Relaxed surfaces of TaCr2 (Fd-3m)

Miller indices refer to the conventional cell with roughly a = 6.9 Å. A slab's termination, or an adsorbate's site, needn't be the most stable one. Unless it was free, the lattice is the bulk crystal's, which may come from another functional.

A (111) slab (16 Cr and 8 Ta atoms), relaxed in r2SCAN with the first 8 atoms held:
24
Lattice="4.874 0 0 -2.437 4.221 0 0 0 29.3262" pbc="T T F"
Cr 3.656 0.704 11.927
Ta 1.219 2.111 12.425
Cr 0 0 13.917
Cr 2.437 0 13.917
Cr -1.219 2.111 13.917
Ta 1.219 2.111 15.409
Cr -1.219 3.518 15.907
Ta 3.656 0.704 16.404
Ta 3.656 0.704 7.639
Cr 1.219 2.111 8.052
Ta -1.219 3.518 8.484
Cr -0.002 1.406 9.965
Cr 2.439 1.406 9.965
Cr 1.219 3.52 9.965
Ta -1.219 3.518 11.424
Cr 1.219 0.698 17.908
Cr -0.005 2.817 17.908
Cr 2.442 2.817 17.908
Ta 3.656 0.704 19.388
Cr 1.219 2.111 19.907
Ta -1.219 3.518 20.454
Cr -0.047 1.38 21.795
Cr 2.484 1.38 21.795
Cr 1.219 3.572 21.795

A (100) slab (20 Cr and 10 Ta atoms), relaxed in r2SCAN with the first 15 atoms held:
30
Lattice="4.874 0 0 0 4.874 0 0 0 31.2707" pbc="T T F"
Cr 1.219 1.219 11.758
Cr 1.219 3.656 11.758
Ta 3.656 0 12.62
Cr 0 2.437 13.481
Cr 2.437 2.437 13.481
Ta 1.219 0 14.343
Cr 3.656 1.219 15.205
Cr 3.656 3.656 15.205
Ta 1.219 2.437 16.066
Cr 0 0 16.928
Cr 2.437 0 16.928
Ta 3.656 2.437 17.789
Cr 1.219 1.219 18.651
Cr 1.219 3.656 18.651
Ta 3.656 0 19.513
Ta 1.219 0 7.695
Cr 3.656 1.259 8.357
Cr 3.656 3.615 8.357
Ta 1.219 2.437 9.181
Cr 2.443 0 10.051
Cr 4.869 0 10.051
Ta 3.656 2.437 10.905
Cr 0.008 2.437 20.385
Cr 2.429 2.437 20.385
Ta 1.219 0 21.202
Cr 3.656 1.274 22.177
Cr 3.656 3.6 22.177
Ta 1.219 2.437 22.918
Cr 0.302 0 23.748
Cr 2.135 0 23.748

A (110) slab (20 Cr and 10 Ta atoms), relaxed in r2SCAN with the first 12 atoms held:
30
Lattice="4.874 0 0 0 6.8929 0 0 0 25.8666" pbc="T T F"
Cr 3.656 1.723 11.106
Cr 1.219 5.17 11.106
Ta 1.219 0.862 12.324
Cr 0 3.446 12.324
Cr 2.437 3.446 12.324
Ta 3.656 6.031 12.324
Cr 3.656 1.723 13.543
Cr 1.219 5.17 13.543
Cr 0 0 14.761
Cr 2.437 0 14.761
Ta 1.219 2.585 14.761
Ta 3.656 4.308 14.761
Cr 0 3.446 7.528
Cr 2.437 3.446 7.528
Ta 1.219 0.851 7.581
Ta 3.656 6.042 7.581
Cr 3.656 1.764 8.564
Cr 1.219 5.129 8.564
Cr 0 0 9.893
Cr 2.437 0 9.893
Ta 1.219 2.591 9.888
Ta 3.656 4.302 9.888
Cr 3.656 1.728 16.024
Cr 1.219 5.165 16.024
Ta 1.219 0.885 17.14
Ta 3.656 6.008 17.14
Cr 0 3.446 17.265
Cr 2.437 3.446 17.265
Cr 3.656 1.699 18.176
Cr 1.219 5.194 18.176

A (311) slab (40 Cr and 20 Ta atoms), relaxed in r2SCAN:
60
Lattice="4.874 0 0 0 16.1654 0 0 0 25.2915" pbc="T T F"
Cr 3.656 3.367 7.713
Ta 1.219 6.834 8.313
Ta 3.656 15.178 8.378
Cr 3.656 5.357 8.469
Cr 0.293 9.461 8.469
Cr 2.144 9.461 8.469
Cr 2.449 1.496 8.592
Cr 4.862 1.496 8.592
Cr 1.219 13.673 8.628
Ta 1.219 3.986 8.848
Ta 3.656 12.272 8.858
Cr 3.656 7.586 9.387
Cr 1.219 15.911 9.504
Ta 1.219 11.399 10.212
Ta 3.656 3.288 10.424
Cr 3.656 9.869 10.371
Cr 0.004 5.842 10.589
Cr 2.433 5.842 10.589
Cr 0.015 14.018 10.574
Cr 2.422 14.018 10.574
Cr 1.219 1.857 10.701
Ta 1.219 8.399 10.789
Ta 3.656 0.392 10.936
Cr 3.656 12.12 11.527
Cr 1.219 4.037 11.663
Ta 3.656 7.703 12.315
Cr 0 10.278 12.513
Cr 2.437 10.278 12.513
Ta 1.219 15.806 12.454
Cr 1.219 6.246 12.646
Cr 3.656 14.328 12.646
Cr 0 2.213 12.778
Cr 2.437 2.213 12.778
Ta 1.219 12.85 12.837
Ta 3.656 4.789 12.976
Cr 1.219 8.455 13.629
Cr 3.656 0.372 13.764
Ta 3.656 12.1 14.356
Ta 1.219 4.092 14.503
Cr 1.219 10.635 14.59
Cr 0.004 6.649 14.702
Cr 2.433 6.649 14.702
Cr 0.015 14.639 14.717
Cr 2.422 14.639 14.717
Cr 3.656 2.623 14.921
Ta 3.656 9.203 14.867
Ta 1.219 1.093 15.079
Cr 1.219 12.746 15.787
Cr 3.656 4.905 15.905
Ta 3.656 0.219 16.434
Ta 1.219 8.505 16.444
Cr 2.449 10.996 16.7
Cr 4.862 10.996 16.7
Cr 1.219 14.984 16.663
Cr 0.293 3.031 16.823
Cr 2.144 3.031 16.823
Cr 3.656 7.134 16.823
Ta 3.656 13.478 16.913
Ta 1.219 5.658 16.978
Cr 3.656 9.124 17.579

A (331) slab (56 Cr and 28 Ta atoms), relaxed in r2SCAN:
84
Lattice="4.874 0 0 0 21.2455 0 0 0 25.9694" pbc="T T F"
Cr 3.656 2.608 7.738
Ta 3.656 6.824 7.821
Ta 1.219 17.485 7.853
Cr 0.051 4.541 8.264
Cr 2.386 4.541 8.264
Cr 2.47 15.088 8.336
Cr 4.842 15.088 8.336
Cr 3.656 9.742 8.436
Cr 1.219 20.432 8.471
Ta 1.219 2.053 8.915
Cr 1.219 6.343 9.001
Ta 3.656 12.584 8.952
Cr 3.656 16.963 8.982
Ta 3.656 0.314 9.3
Ta 1.219 10.907 9.309
Cr 0.03 8.357 9.747
Cr 2.407 8.357 9.747
Cr 1.219 13.723 9.714
Cr 3.656 3.08 9.811
Cr 2.473 18.975 9.751
Cr 4.838 18.975 9.751
Ta 1.219 16.479 10.441
Ta 3.656 5.876 10.453
Cr 3.656 10.345 10.578
Cr 1.219 20.982 10.562
Ta 3.656 14.806 10.828
Ta 1.219 4.212 10.851
Cr 0 1.693 11.447
Cr 2.437 1.693 11.447
Cr 1.219 7.008 11.406
Cr 0.005 12.313 11.416
Cr 2.432 12.313 11.416
Cr 3.656 17.614 11.392
Ta 1.219 9.792 11.979
Ta 3.656 20.41 11.961
Cr 3.656 3.635 12.22
Cr 1.219 14.245 12.228
Ta 3.656 8.125 12.371
Ta 1.219 18.736 12.351
Cr 1.219 0.28 12.985
Cr 2.44 5.596 13.001
Cr 4.871 5.596 13.001
Cr 3.656 10.902 12.985
Cr 2.44 16.209 12.968
Cr 4.871 16.209 12.968
Ta 1.219 3.069 13.618
Ta 3.656 13.68 13.599
Cr 1.219 7.56 13.742
Cr 3.656 18.17 13.749
Ta 3.656 1.394 14.009
Ta 1.219 12.012 13.99
Cr 0 20.112 14.522
Cr 2.437 20.112 14.522
Cr 3.656 4.191 14.578
Cr 0.005 9.492 14.554
Cr 2.432 9.492 14.554
Cr 1.219 14.797 14.564
Ta 3.656 6.998 15.141
Ta 1.219 17.593 15.118
Cr 1.219 0.823 15.407
Cr 3.656 11.46 15.392
Ta 1.219 5.326 15.529
Ta 3.656 15.928 15.517
Cr 2.473 2.83 16.218
Cr 4.838 2.83 16.218
Cr 0.03 13.447 16.222
Cr 2.407 13.447 16.222
Cr 3.656 18.724 16.158
Cr 1.219 8.082 16.256
Ta 3.656 0.245 16.669
Ta 1.219 10.898 16.661
Cr 3.656 4.841 16.988
Ta 3.656 9.221 17.018
Cr 1.219 15.462 16.969
Ta 1.219 19.752 17.055
Cr 1.219 1.373 17.498
Cr 3.656 12.062 17.533
Cr 2.47 6.717 17.633
Cr 4.842 6.717 17.633
Cr 0.051 17.263 17.706
Cr 2.386 17.263 17.706
Ta 1.219 4.32 18.116
Ta 3.656 14.98 18.149
Cr 3.656 19.197 18.231

A (211) slab (64 Cr and 32 Ta atoms), relaxed in r2SCAN:
96
Lattice="4.874 0 0 0 23.8778 0 0 0 26.1561" pbc="T T F"
Cr 0.028 2.101 7.68
Cr 2.409 2.101 7.68
Cr 3.656 23.664 8.173
Ta 3.656 4.546 8.349
Ta 3.656 7.529 8.309
Cr 3.656 12.092 8.333
Cr 1.219 17.932 8.321
Ta 3.656 19.375 8.268
Cr 1.219 6.039 8.373
Ta 3.656 16.44 8.366
Cr 2.463 21.89 8.816
Cr 4.848 21.89 8.816
Cr 2.468 9.998 8.908
Cr 4.843 9.998 8.908
Ta 1.219 0.43 9.436
Cr 3.656 13.793 9.443
Cr 1.219 19.929 9.447
Cr 3.656 1.962 9.454
Cr 1.219 8.062 9.521
Ta 1.219 3.505 9.582
Ta 1.219 12.411 9.559
Ta 1.219 15.395 9.619
Cr 0.009 6.009 10.305
Cr 2.428 6.009 10.305
Cr 0.007 17.891 10.294
Cr 2.43 17.891 10.294
Cr 1.219 21.854 10.944
Ta 3.656 23.362 10.922
Cr 3.656 3.963 11.024
Ta 3.656 8.471 11.013
Cr 1.219 9.965 11.029
Ta 3.656 11.445 10.998
Cr 3.656 15.853 10.977
Ta 3.656 20.372 10.952
Cr 0.006 1.969 11.639
Cr 2.431 1.969 11.639
Cr 0.003 13.917 11.673
Cr 2.434 13.917 11.673
Cr 1.219 0.004 12.306
Ta 1.219 4.478 12.379
Cr 3.656 5.99 12.381
Ta 1.219 7.47 12.405
Cr 1.219 11.951 12.372
Ta 1.219 16.402 12.381
Cr 3.656 17.899 12.353
Ta 1.219 19.381 12.35
Cr 0.002 21.882 13.039
Cr 2.435 21.882 13.039
Cr 2.439 9.956 13.117
Cr 4.872 9.956 13.117
Ta 3.656 0.489 13.751
Cr 1.219 1.969 13.775
Ta 3.656 3.481 13.777
Cr 3.656 7.955 13.85
Ta 3.656 12.456 13.806
Cr 1.219 13.938 13.803
Ta 3.656 15.435 13.775
Cr 3.656 19.886 13.784
Cr 2.443 5.991 14.517
Cr 4.868 5.991 14.517
Cr 2.44 17.92 14.483
Cr 4.871 17.92 14.483
Cr 1.219 3.996 15.132
Cr 3.656 21.872 15.127
Ta 1.219 23.366 15.143
Ta 1.219 8.475 15.234
Cr 3.656 9.983 15.212
Ta 1.219 11.465 15.204
Cr 1.219 15.984 15.179
Ta 1.219 20.392 15.158
Cr 2.446 1.95 15.851
Cr 4.865 1.95 15.851
Cr 2.444 13.946 15.862
Cr 4.867 13.946 15.862
Ta 3.656 16.443 16.537
Ta 3.656 4.454 16.574
Ta 3.656 19.426 16.597
Cr 3.656 23.775 16.636
Cr 1.219 5.998 16.702
Ta 3.656 7.529 16.72
Cr 3.656 11.908 16.709
Cr 1.219 18.044 16.713
Cr 0.031 21.839 17.249
Cr 2.406 21.839 17.249
Cr 0.026 9.947 17.34
Cr 2.411 9.947 17.34
Ta 1.219 0.43 17.847
Cr 3.656 1.921 17.783
Ta 1.219 3.413 17.807
Cr 3.656 13.905 17.835
Ta 1.219 15.397 17.79
Cr 1.219 19.745 17.823
Ta 1.219 12.462 17.888
Cr 1.219 8.173 17.983
Cr 2.465 5.858 18.477
Cr 4.846 5.858 18.477

A (210) slab (56 Cr and 28 Ta atoms), relaxed in r2SCAN:
84
Lattice="8.4421 0 0 -2.814 12.5847 0 0 0 25.6892" pbc="T T F"
Cr -2.053 11.969 7.59
Cr 2.181 12.234 7.703
Ta 1.292 3.912 8.043
Ta 4.219 10.413 7.995
Cr -1.477 10.293 8.162
Cr 7.148 0.653 8.26
Cr 4.129 3.71 8.454
Cr 1.405 6.805 8.46
Ta 7.047 3.424 8.743
Ta 1.431 9.757 8.755
Cr 0.643 1.524 8.966
Cr 4.927 1.551 8.951
Cr 3.463 7.848 8.987
Cr -0.787 7.954 9.025
Ta 0.019 12.29 9.353
Ta 5.607 5.986 9.451
Cr 0.023 5.734 9.637
Cr 5.554 8.784 9.64
Cr 2.732 2.464 9.723
Cr 2.829 11.964 9.747
Ta 2.795 5.335 10.134
Ta 5.638 11.664 10.202
Cr 4.918 3.455 10.463
Cr -0.728 9.734 10.488
Cr 0.667 3.468 10.598
Cr 3.517 9.759 10.583
Ta 1.386 7.872 10.923
Ta 7.034 1.571 10.953
Cr 1.402 1.253 11.32
Cr 7.046 4.427 11.321
Cr 4.187 7.551 11.296
Cr 1.409 10.708 11.351
Ta 4.228 0.937 11.664
Ta -1.426 7.243 11.659
Cr 4.937 5.336 12.061
Cr 0.683 5.361 12.073
Cr -0.683 11.633 12.058
Cr 3.522 11.652 12.091
Ta 2.817 3.454 12.437
Ta 5.635 9.753 12.441
Cr 5.628 3.146 12.845
Cr 2.801 6.283 12.81
Cr 0 9.439 12.845
Cr 0.013 0.009 12.879
Ta 2.807 9.124 13.248
Ta -0.003 2.838 13.252
Cr 2.131 0.932 13.616
Cr 6.319 0.956 13.628
Cr 0.683 7.244 13.631
Cr 4.92 7.225 13.599
Ta 7.028 5.355 14.025
Ta 1.426 11.634 14.03
Cr -1.409 8.169 14.338
Cr 4.21 1.865 14.368
Cr 1.412 5.039 14.369
Cr 4.255 11.326 14.393
Ta 4.222 4.722 14.736
Ta -1.386 11.006 14.766
Cr 2.147 2.824 15.091
Cr 4.925 9.118 15.106
Cr 6.338 2.838 15.226
Cr 0.728 9.143 15.202
Ta 2.804 7.213 15.487
Ta 0.02 0.957 15.555
Cr 5.613 6.913 15.942
Cr 0.082 3.828 15.966
Cr 2.888 10.093 16.05
Cr 2.791 0.558 16.052
Ta 5.649 0.306 16.238
Ta -0.019 6.587 16.337
Cr 6.329 4.742 16.738
Cr 2.171 4.769 16.723
Cr 0.787 10.923 16.664
Cr 4.979 11.029 16.702
Ta 4.209 2.868 16.946
Ta -1.431 9.12 16.934
Cr 7.127 2.582 17.235
Cr -1.405 12.072 17.229
Cr 4.108 5.639 17.429
Cr 1.477 8.585 17.527
Ta 1.522 2.38 17.646
Ta 4.223 8.464 17.694
Cr 6.261 6.643 17.986
Cr 2.053 6.908 18.099
